Relaxed point defects in Ca2SiO4 (I4/mmm)

Each is one defect in a periodic cell, named by the atoms that it adds and removes. Nearby atoms may have rearranged, and its site needn't be the most stable one. Unless it was free, the lattice is the bulk crystal's, which may come from another functional.

One interstitial P atom (Ca18O36PSi9, atomic moments summing to 0.6 μB), loosely relaxed in r2SCAN:
64
Lattice="-5.3498 -5.3498 -5.8191 -5.3498 5.3498 -5.8191 5.3498 -5.3498 -5.8191" pbc="T T T"
O -5.311 -5.285 -15.682
O -3.532 -3.552 -13.567
O -3.524 -7.158 -13.491
O -7.121 -3.551 -13.499
Ca -5.343 -5.349 -13.373
Ca -1.737 -5.331 -13.361
Ca -8.897 -1.771 -13.374
Ca -5.343 -1.755 -13.373
Ca -1.737 -1.771 -13.363
Si -3.574 -3.55 -11.874
O -3.551 -5.357 -11.766
O -3.55 -1.745 -11.769
Si -3.522 -7.129 -11.694
O -1.747 -7.124 -11.656
Si -7.123 -3.551 -11.682
O -5.344 -3.551 -11.734
O -1.754 -3.552 -11.665
O -7.103 -1.768 -11.666
O 0.044 -5.318 -11.586
O 0.043 -1.786 -11.586
Ca -1.754 -8.902 -9.986
Ca -8.874 -1.795 -9.959
Ca -5.416 -1.627 -9.959
O 0.041 -7.169 -9.863
O -3.529 -7.102 -9.871
Ca -1.607 -5.482 -9.926
Ca -1.608 -1.621 -9.928
O -7.103 0.013 -9.855
O -3.529 -0.002 -9.872
O 0.065 -3.552 -9.84
P -3.375 -3.552 -9.738
O -4.768 -3.552 -9.023
O 1.824 -5.292 -7.672
O -1.722 -5.36 -7.617
Ca -6.997 -3.552 -7.627
Ca 0.044 -3.551 -7.557
O -1.722 -1.742 -7.618
O -5.357 -1.581 -7.605
Ca -3.547 0.015 -7.555
O -5.35 1.798 -7.65
Ca -3.446 -3.555 -7.261
Si -5.32 -5.362 -5.864
Si 1.827 -5.323 -5.876
O -5.317 -3.552 -5.914
Si -5.32 -1.742 -5.864
O -3.552 1.799 -5.915
O -3.529 -5.348 -5.821
Si -1.735 -5.349 -5.838
O 0.039 -5.319 -5.845
O 3.602 -5.328 -5.838
O -1.717 -3.552 -5.795
O 1.825 -3.551 -5.837
O -3.529 -1.756 -5.823
Si -1.735 -1.755 -5.839
O 0.039 -1.785 -5.846
O -1.753 0.014 -5.847
Si -5.318 1.798 -5.827
Ca -3.544 -3.552 -4.155
Ca 0.052 -3.55 -4.142
Ca -0.066 -0.127 -4.142
Ca -3.522 0.043 -4.141
O -1.875 1.798 -4.09
O -1.753 -1.768 -4.036
O -0.006 -0.173 -1.786

One interstitial P atom (Ca18O36PSi9, charge +2, atomic moments summing to 0.7 μB), loosely relaxed in r2SCAN:
64
Lattice="-5.3498 -5.3498 -5.8191 -5.3498 5.3498 -5.8191 5.3498 -5.3498 -5.8191" pbc="T T T"
O -3.6 -3.518 -13.467
Ca -1.815 -8.831 -13.376
O -3.483 -7.161 -13.433
Ca -1.801 -5.337 -13.389
Ca -5.381 -1.789 -13.389
Ca -1.82 -1.824 -13.394
Ca -5.378 -5.273 -13.079
Si -3.58 -7.101 -11.692
O -3.575 -5.318 -11.674
Si -3.578 -3.532 -11.672
O -1.801 -3.535 -11.689
O -7.165 -1.751 -11.686
O -1.795 -7.112 -11.62
Si -7.17 -3.526 -11.647
O -5.363 -3.481 -11.638
O -3.532 -1.716 -11.642
O -1.397 0.053 -11.077
Ca -5.374 -5.322 -9.993
Ca -1.781 -5.311 -9.976
Ca -8.825 -1.862 -9.958
Ca -2.052 -8.59 -9.863
O -0.027 -7.135 -9.862
O -3.61 -3.574 -9.869
O -0.024 -3.602 -9.901
O -7.157 -3.526 -9.857
Ca -1.959 -1.988 -9.914
Ca -5.411 -1.758 -9.945
O -7.216 0.031 -9.909
O -3.648 0.024 -9.875
P -0.282 0.276 -9.834
O -0.071 -1.057 -9.148
O -1.779 -5.319 -7.692
O -5.373 -1.751 -7.657
O -5.36 1.789 -7.672
Ca -3.547 -3.457 -7.584
Ca -0.035 -3.443 -7.606
O -1.931 -1.775 -7.603
Ca -3.596 0.013 -7.555
O -1.822 1.815 -7.619
Ca -3.543 3.508 -7.572
O 1.967 -5.314 -7.511
Si -5.214 -5.348 -6.214
O -3.573 -5.334 -6.005
O -5.302 -3.57 -5.957
O -5.313 3.62 -5.952
Si -1.806 -5.321 -5.901
O -0.065 -5.323 -5.899
O -1.816 -3.545 -5.86
O -0.021 -1.782 -5.889
O -5.38 0.014 -5.872
Si -5.36 1.781 -5.87
Si 1.601 -5.314 -5.8
O 1.791 -3.569 -5.794
Si -1.833 -1.76 -5.85
Si -5.366 -1.746 -5.849
O -3.602 -1.726 -5.79
O -1.795 0.033 -5.803
O -3.588 1.788 -5.842
Ca -0.068 -3.527 -4.143
Ca -3.471 -3.413 -4.145
Ca -3.587 0.034 -4.119
O -1.785 -1.774 -4.048
O 1.683 -1.699 -4.047
O -0.203 0.016 -1.974

One interstitial P atom (Ca18O36PSi9, charge +4, atomic moments summing to 0.8 μB), loosely relaxed in r2SCAN:
64
Lattice="-5.3498 -5.3498 -5.8191 -5.3498 5.3498 -5.8191 5.3498 -5.3498 -5.8191" pbc="T T T"
O -3.638 -3.525 -13.587
Ca -1.783 -5.417 -13.396
O -7.133 -3.545 -13.389
Ca -8.89 -1.743 -13.377
Ca -5.376 -1.744 -13.377
Ca -1.783 -1.717 -13.413
Si -3.558 -3.552 -11.936
O -1.783 -3.574 -11.777
O -1.783 -7.146 -11.737
O -3.569 -5.276 -11.67
O -7.133 -1.718 -11.703
O -1.783 -0.028 -11.658
O -0.073 -8.924 -11.564
Si -3.561 -7.118 -11.644
Si -7.133 -3.56 -11.623
O -3.551 -1.853 -11.596
O -0.016 -1.853 -11.596
Si -3.545 -0.03 -11.62
Si -0.021 -0.03 -11.619
O -5.267 -3.554 -11.536
Si -7.133 0.01 -11.436
Ca -1.783 -5.566 -10.254
Ca -1.783 -1.602 -10.025
Ca -1.783 -8.912 -9.914
O -3.539 -7.08 -9.875
O -0.027 -7.08 -9.875
O -7.133 -3.528 -9.856
Ca -8.913 -1.763 -9.94
Ca -5.353 -1.763 -9.94
O -3.578 -0.041 -9.851
O 0.011 -0.041 -9.851
O -7.132 -0.011 -9.763
O -3.054 -3.639 -9.406
O -0.512 -3.639 -9.407
P -1.783 -3.812 -8.513
O -1.783 -5.305 -7.969
O -5.279 1.825 -7.768
O 1.783 -5.367 -7.599
O -5.344 -1.78 -7.621
O -1.783 -1.753 -7.648
O 1.778 -1.78 -7.62
Ca 3.567 -3.581 -7.526
Ca -3.537 -0.016 -7.544
Ca -0.029 -0.016 -7.544
Ca -3.893 -3.529 -7.279
Ca 0.327 -3.528 -7.28
Si -5.358 1.798 -6.117
O -5.346 0.074 -5.851
O -3.536 -5.352 -5.84
O -0.03 -5.352 -5.841
O -1.783 -3.604 -5.831
Si -5.355 -1.769 -5.825
O -3.577 -1.776 -5.814
Si -1.783 -1.783 -5.803
O 0.011 -1.776 -5.814
O -1.783 0.004 -5.833
O 1.857 -3.574 -5.745
O -3.649 1.796 -5.718
Ca -3.601 -3.538 -4.139
Ca 0.035 -3.538 -4.139
Ca -3.551 -0.035 -4.135
Ca -0.015 -0.036 -4.134
O -1.783 -1.789 -4.039
O 0.002 -0.017 -1.779

One interstitial Al atom (AlCa18O36Si9, charge +3), loosely relaxed in r2SCAN:
64
Lattice="-5.3498 -5.3498 -5.8191 -5.3498 5.3498 -5.8191 5.3498 -5.3498 -5.8191" pbc="T T T"
O -5.309 -5.287 -15.676
O -3.437 -3.578 -13.356
Ca -5.329 -5.368 -13.335
Ca -1.786 -5.397 -13.299
Ca -5.328 -1.787 -13.336
Ca -1.786 -1.756 -13.298
O -1.786 -7.279 -11.73
O -7.135 -1.726 -11.738
O -3.555 -5.388 -11.601
O -0.017 -5.388 -11.602
O -5.333 -3.577 -11.638
Si -3.577 -3.578 -11.609
Si 0.005 -3.577 -11.61
O -3.556 -1.765 -11.604
O -0.017 -1.765 -11.603
Si -7.135 0.002 -11.408
O -1.786 -3.577 -11.24
Ca -1.786 -5.867 -10.099
Ca -1.786 -1.288 -10.102
O 0.041 -7.219 -9.856
Ca -5.331 -5.345 -9.915
Ca -5.331 -1.808 -9.916
O -3.614 0.063 -9.857
O -3.581 -3.576 -9.761
O 0.009 -3.577 -9.761
O -7.135 -0.061 -9.726
Al -1.786 -3.578 -9.245
O -1.788 -4.974 -8.108
O -1.786 -2.179 -8.109
O -5.302 -5.367 -7.626
O 1.731 -5.366 -7.626
Ca 3.563 -3.577 -7.576
O -5.304 -1.787 -7.625
O 1.731 -1.785 -7.626
O -1.786 1.771 -7.629
Ca -3.594 -0.018 -7.516
O -5.485 1.774 -7.538
Ca -3.592 3.564 -7.518
Ca -3.644 -3.577 -7.414
Ca 0.073 -3.576 -7.415
Si -5.302 -5.32 -5.861
Si 1.73 -5.32 -5.861
O 3.564 -5.225 -5.912
Si -5.301 -1.833 -5.86
Si 1.73 -1.833 -5.86
O -1.787 -0.077 -5.915
Si -1.786 1.773 -5.851
O -3.494 -5.361 -5.847
O -0.078 -5.361 -5.848
O -5.282 -3.576 -5.837
O 1.71 -3.577 -5.836
O -3.494 -1.793 -5.847
O -0.079 -1.791 -5.846
O -3.589 1.773 -5.819
O -1.786 -3.576 -5.717
Si -1.786 -1.806 -5.587
Ca 3.564 -3.578 -4.144
Ca -3.593 0.004 -4.096
O -1.787 1.773 -4.078
Ca -3.59 3.543 -4.097
Ca -3.595 -3.577 -4.031
Ca 0.023 -3.577 -4.031
O 1.74 -1.867 -4.039
O -1.786 -1.745 -3.905

One interstitial Al atom (AlCa18O36Si9, charge +1), loosely relaxed in r2SCAN:
64
Lattice="-5.3498 -5.3498 -5.8191 -5.3498 5.3498 -5.8191 5.3498 -5.3498 -5.8191" pbc="T T T"
O -5.233 -5.149 -15.682
O -3.539 -3.553 -13.475
Ca -1.768 -8.926 -13.37
Ca -1.768 -5.343 -13.37
Ca -5.366 -1.786 -13.412
Ca -5.315 -5.251 -13.274
Ca -1.739 -1.785 -13.302
O -7.15 -1.785 -11.75
O -1.792 -7.135 -11.744
O -3.565 -5.349 -11.659
Si -3.569 -3.618 -11.727
O -5.363 -3.537 -11.729
Si -3.56 -7.135 -11.635
O -1.785 -3.589 -11.63
O -3.583 -1.785 -11.648
O 0.075 -1.785 -11.554
Ca -1.741 -8.905 -9.977
Ca -1.741 -5.365 -9.977
Ca -8.703 -1.785 -10.022
Ca -5.612 -1.786 -9.987
Al -2.971 -1.783 -9.954
O -0.01 -7.135 -9.901
Ca -5.348 -5.339 -9.919
O 0.116 -3.771 -9.864
O -7.133 -3.533 -9.869
O -3.727 -3.525 -9.923
O -7.131 -0.039 -9.869
O -3.727 -0.045 -9.923
O -3.448 -7.136 -9.835
Ca -0.578 -1.785 -9.357
O 1.811 -5.367 -7.656
O -1.787 -5.291 -7.682
O -5.342 -1.786 -7.713
O 1.673 -1.784 -7.674
O -1.787 1.722 -7.683
O -5.358 1.828 -7.634
Ca -3.573 3.565 -7.559
Ca 0.034 -3.668 -7.454
Ca -3.509 -3.519 -7.549
Ca -3.51 -0.051 -7.548
O -1.556 -1.786 -7.439
O -0.013 -5.383 -5.911
O -3.544 -5.322 -5.88
Si -1.791 -5.323 -5.891
Si 1.781 -5.302 -5.91
O -5.341 -3.545 -5.93
Si -5.337 -1.785 -5.894
O -3.538 -1.785 -5.871
O -5.34 -0.025 -5.93
O -3.544 1.752 -5.881
Si -1.791 1.752 -5.891
Si -5.329 -5.317 -5.848
O 3.565 -5.331 -5.811
O -1.743 -3.579 -5.774
O 1.784 -3.57 -5.842
Si -1.718 -1.785 -5.751
O -1.744 0.008 -5.776
Si -5.33 1.747 -5.848
O 0.062 -1.785 -5.653
Ca -3.547 -3.533 -4.154
Ca -3.546 -0.038 -4.154
Ca 0.003 -3.581 -4.101
O -1.802 -1.785 -3.982
O -0.008 -0.047 -1.814

One interstitial Al atom (AlCa18O36Si9, charge -1), loosely relaxed in r2SCAN:
64
Lattice="-5.3498 -5.3498 -5.8191 -5.3498 5.3498 -5.8191 5.3498 -5.3498 -5.8191" pbc="T T T"
O -5.238 -5.258 -15.67
O -3.536 -3.421 -13.557
Ca -1.625 -5.311 -13.387
Ca -8.9 -1.758 -13.405
Ca -5.325 -1.763 -13.328
Ca -1.754 -1.796 -13.288
O -3.562 -5.495 -12.18
Si -3.638 -3.843 -11.939
O -5.41 -3.629 -11.845
O -1.746 -7.108 -11.68
O -1.665 -3.605 -11.742
O -7.103 -1.771 -11.663
O -5.322 0.018 -11.61
Si -3.518 0 -11.568
O -1.734 0.018 -11.593
O -3.55 -1.781 -11.348
Ca -1.762 -8.852 -9.993
Ca -1.652 -5.365 -9.958
Ca -8.871 -1.815 -9.968
O -3.523 -6.996 -9.941
Al -3.401 -3.26 -9.855
Ca -5.523 -1.601 -9.893
Ca -1.475 -1.587 -9.893
O 0.017 -7.156 -9.844
O 0.118 -3.55 -9.837
O -7.16 0.033 -9.849
O -3.536 0.128 -9.787
O -4.872 -3.492 -9.02
Ca -6.916 -3.568 -7.666
O 1.844 -2.059 -7.738
O -5.287 1.801 -7.689
O -1.829 1.798 -7.712
O 1.82 -5.468 -7.558
O -1.704 -5.379 -7.626
Ca 0.033 -3.596 -7.556
O -1.714 -1.705 -7.583
O -5.341 -1.529 -7.568
Ca -0.133 -0.027 -7.598
Ca -3.545 0.013 -7.545
Ca -3.475 -3.516 -7.324
Si 1.833 -1.839 -5.966
Si -5.307 -5.351 -5.866
O -3.524 -5.338 -5.863
Si -1.747 -5.341 -5.852
O -5.324 -3.547 -5.901
O 0.043 -1.783 -5.863
O -3.551 1.819 -5.935
Si -1.807 1.785 -5.878
O -1.714 -3.556 -5.814
O 1.822 -3.579 -5.804
O -3.527 -1.786 -5.785
Si -1.735 -1.759 -5.82
Si -5.317 -1.731 -5.838
O -1.805 0.004 -5.819
Si -5.288 1.796 -5.832
O -5.28 3.571 -5.763
O -5.248 0.03 -5.734
Ca -3.538 -3.545 -4.164
Ca 0.064 -3.505 -4.152
Ca -3.523 0.016 -4.095
Ca -0.032 -0.034 -4.134
O -1.922 1.79 -4.115
O -1.725 -1.772 -4.019
O -0.042 -0.19 -1.773

One interstitial Al atom (AlCa18O36Si9, charge -3), loosely relaxed in r2SCAN:
64
Lattice="-5.3498 -5.3498 -5.8191 -5.3498 5.3498 -5.8191 5.3498 -5.3498 -5.8191" pbc="T T T"
O -5.298 -5.269 -15.672
O -3.531 -3.566 -13.542
Ca -5.323 -5.33 -13.358
Ca -5.353 -1.767 -13.375
Ca -1.73 -1.788 -13.365
Ca -8.874 -1.74 -13.41
Ca -1.752 -5.308 -13.348
O -3.557 -1.671 -11.904
O -3.552 -5.439 -11.835
O -5.419 -3.545 -11.803
Si -3.581 -3.516 -11.794
Si -3.513 -7.155 -11.72
O -1.697 -3.54 -11.707
Si -7.059 -0.013 -11.651
O -1.743 -7.13 -11.641
O -7.115 -1.771 -11.639
O -8.873 -0.01 -11.624
O 0.05 -5.31 -11.549
O 0.066 -1.796 -11.546
Ca -1.763 -8.906 -10.003
Ca -8.87 -1.8 -9.963
O 0.064 -7.18 -9.859
Ca -1.668 -5.441 -9.913
Ca -5.32 -1.668 -9.916
Ca -1.638 -1.662 -9.895
O -3.511 0.093 -9.905
O 0.132 -3.553 -9.847
O -7.093 0.04 -9.85
Al -3.453 -3.519 -9.576
O -5.078 -3.55 -8.9
O 1.832 -5.234 -7.72
Ca -6.947 -3.551 -7.697
O 1.827 -1.843 -7.711
O -5.345 1.8 -7.685
O -1.801 1.794 -7.716
O -1.638 -5.446 -7.579
Ca 0 -3.55 -7.592
O -1.597 -1.645 -7.578
O -5.399 -1.49 -7.563
Ca -3.52 -0.053 -7.611
Ca -3.532 -3.587 -7.239
O -3.563 1.787 -5.996
Si 1.836 -5.302 -5.913
O -5.343 -3.554 -5.893
O 1.848 -3.552 -5.904
Si -5.334 -1.718 -5.853
Si -1.801 1.794 -5.864
O 0.052 -5.29 -5.827
O 3.61 -5.341 -5.835
O -1.727 -3.553 -5.834
O 0.057 -1.827 -5.805
O -3.523 -1.749 -5.845
Si -1.704 -1.742 -5.835
O -1.753 0.016 -5.809
Si -5.304 1.795 -5.835
Si -5.33 5.31 -5.845
Ca 0.077 -3.557 -4.153
Ca -3.533 -3.549 -4.159
Ca -3.521 0.045 -4.152
O 1.843 -1.857 -4.06
Ca 0.067 -0.084 -4.11
O -2.012 1.804 -4.124
O -1.757 -1.796 -4.035
O -0.014 -0.259 -1.739

One interstitial Al atom (AlCa18O36Si9, charge -2, atomic moments summing to 0.4 μB), loosely relaxed in r2SCAN:
64
Lattice="-5.3498 -5.3498 -5.8191 -5.3498 5.3498 -5.8191 5.3498 -5.3498 -5.8191" pbc="T T T"
O -5.304 -5.277 -15.673
O -3.531 -3.563 -13.556
Ca -5.335 -5.346 -13.366
Ca -1.744 -5.314 -13.352
Ca -8.884 -1.758 -13.396
Ca -5.354 -1.756 -13.377
Ca -1.73 -1.788 -13.363
O -3.558 -1.686 -11.869
O -3.554 -5.416 -11.812
O -5.415 -3.546 -11.816
Si -3.592 -3.528 -11.831
Si -3.517 -7.146 -11.711
O -1.741 -7.127 -11.652
O -1.693 -3.543 -11.714
O 0.057 -5.312 -11.554
O -7.115 -1.771 -11.643
O 0.068 -1.793 -11.554
O -8.875 -0.002 -11.626
Ca -1.762 -8.906 -10.002
Ca -8.868 -1.803 -9.958
O -3.515 -7.158 -9.878
O 0.052 -7.177 -9.857
Ca -1.632 -5.452 -9.923
Ca -5.361 -1.675 -9.943
Ca -1.619 -1.656 -9.918
O -7.093 0.025 -9.851
O -3.516 0.037 -9.893
O 0.125 -3.552 -9.844
Al -3.426 -3.544 -9.617
O -4.99 -3.552 -8.893
O 1.829 -5.24 -7.706
Ca -6.939 -3.552 -7.682
O 1.826 -1.839 -7.697
O -5.325 1.798 -7.681
O -1.814 1.797 -7.715
O -1.675 -5.429 -7.588
Ca 0.007 -3.55 -7.585
O -1.66 -1.672 -7.589
O -5.372 -1.503 -7.575
Ca -3.533 -0.007 -7.584
Ca -3.503 -3.565 -7.227
O -3.557 1.791 -5.966
Si 1.833 -5.308 -5.905
O -5.336 -3.553 -5.897
O 1.838 -3.552 -5.864
Si -5.327 -1.722 -5.856
Si -1.798 1.796 -5.873
Si -5.325 5.316 -5.852
Si -1.719 -5.36 -5.833
O 0.045 -5.3 -5.836
O 3.609 -5.338 -5.84
O -1.721 -3.552 -5.816
O -3.526 -1.752 -5.824
O 0.047 -1.809 -5.825
Si -1.718 -1.745 -5.835
O -1.757 0.016 -5.821
Si -5.304 1.797 -5.833
Ca -3.539 -3.551 -4.156
Ca 0.07 -3.556 -4.153
Ca -0.002 -0.082 -4.125
Ca -3.519 0.048 -4.144
O -1.961 1.799 -4.118
O -1.751 -1.781 -4.034
O -0.008 -0.249 -1.753

One interstitial Al atom (AlCa18O36Si9, atomic moments summing to 0.6 μB), loosely relaxed in r2SCAN:
64
Lattice="-5.3498 -5.3498 -5.8191 -5.3498 5.3498 -5.8191 5.3498 -5.3498 -5.8191" pbc="T T T"
O -5.255 -5.27 -15.682
O -3.552 -3.43 -13.585
O -7.115 -3.562 -13.502
Ca -1.681 -5.346 -13.401
Ca -8.894 -1.78 -13.399
Ca -5.346 -1.774 -13.356
Ca -1.724 -1.773 -13.359
O -3.528 -5.409 -11.952
Si -3.529 -3.707 -11.95
O -5.334 -3.612 -11.755
O -1.73 -3.589 -11.803
Si -3.513 -7.166 -11.742
O -1.749 -7.128 -11.665
O -7.11 -1.775 -11.681
O -5.314 -0.007 -11.63
Si -3.52 0.006 -11.597
O -1.745 -0.013 -11.609
O 0.056 -5.311 -11.55
O -3.546 -1.88 -11.345
Ca -1.752 -8.875 -9.985
Ca -1.673 -5.398 -9.959
Ca -8.88 -1.812 -9.976
O 0.023 -7.156 -9.857
O -3.525 -7.055 -9.912
Ca -5.577 -1.596 -9.904
Ca -1.46 -1.59 -9.879
O -7.166 0.041 -9.863
O 0.05 -3.538 -9.85
Al -3.454 -3.189 -9.808
O -3.532 0.079 -9.823
O -4.883 -3.469 -8.99
Ca -6.931 -3.556 -7.66
O 1.841 -1.916 -7.711
O -5.296 1.788 -7.682
O 1.819 -5.498 -7.562
O -1.717 -5.356 -7.636
Ca 0.044 -3.579 -7.557
O -1.702 -1.723 -7.598
O -5.36 -1.529 -7.568
Ca -3.538 0.006 -7.556
Ca -0.043 -0.016 -7.566
Ca -3.479 -3.557 -7.303
Si -5.313 -5.363 -5.874
O -3.529 -5.349 -5.864
Si -1.747 -5.344 -5.858
O -5.325 -3.557 -5.913
O 0.055 -1.781 -5.862
Si -5.302 1.788 -5.857
O -3.552 1.794 -5.927
Si -1.788 1.78 -5.871
O -1.708 -3.556 -5.819
O 1.823 -3.579 -5.848
O -3.527 -1.774 -5.812
Si -1.724 -1.755 -5.826
Si -5.326 -1.727 -5.839
O -1.769 0.008 -5.833
O -5.293 3.555 -5.783
Ca -3.544 -3.547 -4.174
Ca 0.062 -3.523 -4.149
Ca -0.026 -0.054 -4.137
Ca -3.524 0.017 -4.114
O -1.917 1.796 -4.105
O -1.73 -1.771 -4.035
O -0.024 -0.18 -1.783

One interstitial Al atom (AlCa18O36Si9, charge +2, atomic moments summing to 0.6 μB), loosely relaxed in r2SCAN:
64
Lattice="-5.3498 -5.3498 -5.8191 -5.3498 5.3498 -5.8191 5.3498 -5.3498 -5.8191" pbc="T T T"
O -5.247 -5.133 -15.67
O -3.541 -3.573 -13.477
Ca -1.766 -8.929 -13.371
Ca -1.766 -5.341 -13.371
Ca -5.374 -1.785 -13.412
Ca -5.324 -5.198 -13.281
Ca -1.729 -1.785 -13.341
O -1.82 -7.135 -11.729
Si -3.56 -3.604 -11.737
O -5.333 -3.547 -11.679
O -7.12 -1.785 -11.725
O -3.565 -1.785 -11.7
O -3.574 -5.33 -11.624
O -1.793 -3.548 -11.604
O -1.793 -0.022 -11.604
O 0.081 -1.785 -11.503
Al -2.8 -1.786 -10.068
Ca -1.753 -8.897 -9.969
Ca -1.753 -5.373 -9.969
Ca -8.637 -1.785 -10.03
Ca -5.535 -1.785 -9.964
O -0.046 -7.135 -9.893
O 0.103 -3.786 -9.851
O -7.113 -3.555 -9.876
O -7.113 -0.016 -9.876
O -3.62 -3.391 -9.847
O -3.619 -0.18 -9.847
Ca -0.389 -1.785 -9.246
O -1.765 -5.327 -7.668
O 1.809 -5.346 -7.658
O -5.344 -1.785 -7.686
O 1.695 -1.785 -7.694
O -1.764 1.757 -7.668
O -1.841 -1.785 -7.619
O -5.365 1.841 -7.622
Ca -3.577 3.565 -7.56
Ca 0.026 -3.721 -7.461
Ca -3.57 -3.562 -7.51
Ca -3.57 -0.008 -7.51
O 0.016 -5.373 -5.86
O -3.543 -5.332 -5.868
Si -1.783 -5.328 -5.881
Si 1.79 -5.316 -5.918
O -5.368 -3.557 -5.913
Si -5.362 -1.785 -5.878
O 0.003 -1.785 -5.856
O -5.368 -0.013 -5.914
O -3.543 1.762 -5.868
Si -1.783 1.758 -5.881
Si -5.335 -5.334 -5.828
O -1.755 -3.568 -5.835
O 1.776 -3.59 -5.805
O -3.567 -1.785 -5.828
Si -1.775 -1.785 -5.824
Si 1.765 -1.785 -5.843
O -1.755 -0.003 -5.834
Si -5.335 1.763 -5.828
Ca -3.545 -3.531 -4.151
Ca -3.545 -0.04 -4.151
Ca -0.014 -3.549 -4.115
Ca -0.014 -0.022 -4.115
O -1.754 -1.786 -4.029
O 1.783 -1.785 -4.046
O -0.016 -0.061 -1.802

One interstitial N atom (Ca18NO36Si9, charge -3), loosely relaxed in r2SCAN:
64
Lattice="-5.3498 -5.3498 -5.8191 -5.3498 5.3498 -5.8191 5.3498 -5.3498 -5.8191" pbc="T T T"
O -5.329 -5.333 -15.658
O -3.503 -3.568 -13.455
O -3.55 -7.112 -13.441
Ca -5.34 -5.331 -13.361
Ca -5.338 -1.8 -13.361
Ca -1.783 -8.915 -13.333
Ca -1.783 -5.326 -13.306
Ca -1.783 -1.807 -13.308
O -5.398 -3.567 -11.832
O -3.575 -5.353 -11.65
O -3.573 -1.781 -11.655
Si -7.133 -0.048 -11.661
O -0.017 -8.918 -11.632
O -1.784 -7.15 -11.645
Si -3.61 -3.566 -11.624
O -1.78 -3.568 -11.584
O -8.918 -0.007 -11.631
O -5.347 -0.009 -11.627
Si -3.569 -0.004 -11.639
O -7.133 -1.834 -11.446
O -3.98 -3.565 -9.949
O 0.409 -3.56 -9.945
Ca -8.9 -1.775 -9.919
Ca -5.366 -1.776 -9.919
O 0.023 -7.153 -9.839
Ca -1.785 -5.319 -9.843
Ca -1.781 -1.83 -9.84
O -3.586 0.016 -9.838
O -7.134 0.059 -9.828
N -1.79 -3.576 -8.726
O -1.786 1.785 -7.686
O 1.802 -5.368 -7.624
Ca -3.537 -3.568 -7.618
Ca -0.038 -3.568 -7.619
O -5.366 -1.76 -7.624
O -5.409 1.781 -7.636
O -1.783 -5.77 -7.517
O -1.778 -1.373 -7.519
Ca -3.57 0.017 -7.541
Ca -3.575 3.548 -7.54
O -3.517 1.781 -6.01
O -1.782 -3.568 -5.881
O 3.567 -5.334 -5.828
O 1.8 -3.567 -5.813
Si -5.347 -1.781 -5.821
O -3.569 -1.777 -5.814
O 0.003 -1.776 -5.807
Si 1.779 -1.781 -5.819
Si -1.783 -1.74 -5.842
O -5.339 -0.004 -5.83
Si -5.305 1.783 -5.803
Si -1.782 1.782 -5.823
O -5.342 3.569 -5.839
Si -5.347 5.345 -5.822
O -1.783 0.047 -5.632
Ca -3.538 -3.566 -4.156
Ca -0.028 -3.569 -4.155
Ca 3.566 -3.568 -4.129
Ca -3.55 -0.005 -4.102
Ca -0.018 -0.006 -4.101
O -1.782 -1.844 -4.009
O 1.761 -1.803 -4.017
O -1.782 1.78 -3.958
O -0.018 -0.017 -1.806

One interstitial N atom (Ca18NO36Si9, charge -1), loosely relaxed in r2SCAN:
64
Lattice="-5.3498 -5.3498 -5.8191 -5.3498 5.3498 -5.8191 5.3498 -5.3498 -5.8191" pbc="T T T"
O -5.303 -5.284 -15.679
O -3.517 -7.124 -13.472
O -7.099 -3.558 -13.477
O -3.539 -3.579 -13.486
Ca -1.654 -8.904 -13.431
Ca -5.312 -5.325 -13.36
Ca -1.753 -5.325 -13.359
Ca -8.899 -1.773 -13.36
Ca -5.33 -1.769 -13.375
Ca -1.753 -1.783 -13.36
O -3.54 -1.727 -11.787
Si -3.522 -7.124 -11.668
O -3.552 -5.353 -11.672
Si -7.099 -3.55 -11.654
O -5.322 -3.54 -11.684
Si -3.539 -3.538 -11.686
O -1.745 -3.544 -11.679
O -7.098 -1.765 -11.671
O -1.752 -7.114 -11.637
O 0.031 -5.313 -11.585
O 0.037 -1.791 -11.576
Ca -1.743 -8.897 -9.97
Ca -8.873 -1.776 -9.953
O 0.048 -7.165 -9.863
Ca -1.766 -5.321 -9.949
N -3.359 -3.451 -9.873
Ca -5.295 -1.72 -9.945
Ca -1.738 -1.732 -9.94
O -7.099 0.017 -9.859
O -3.544 0.017 -9.866
O -3.542 -7.136 -9.846
O 0.051 -3.553 -9.829
O -4.652 -3.646 -9.198
O 1.839 -5.267 -7.676
O -1.737 -5.342 -7.641
Ca 0.058 -3.544 -7.552
O -1.725 -1.75 -7.633
O -5.361 -1.606 -7.606
O -5.33 1.798 -7.648
Ca -3.435 -3.537 -7.485
Ca -3.545 0.023 -7.546
Si -5.324 -5.357 -5.853
O 0.039 -5.309 -5.868
Si 1.829 -5.32 -5.873
O -5.306 -3.551 -5.925
O -3.53 -1.757 -5.852
O -3.545 1.798 -5.896
O -3.533 -5.344 -5.847
Si -1.742 -5.343 -5.842
O 3.596 -5.323 -5.812
O -1.74 -3.555 -5.824
O 1.834 -3.544 -5.841
Si -1.748 -1.769 -5.845
O 0.036 -1.802 -5.847
Si -5.322 -1.745 -5.85
O -1.744 0.011 -5.839
Si -5.318 1.8 -5.821
Ca -3.545 -3.556 -4.148
Ca 0.041 -3.574 -4.143
Ca -0.029 -0.141 -4.126
Ca -3.536 0.033 -4.14
O -1.878 1.803 -4.067
O -1.771 -1.792 -4.039
O -0.038 -0.171 -1.777
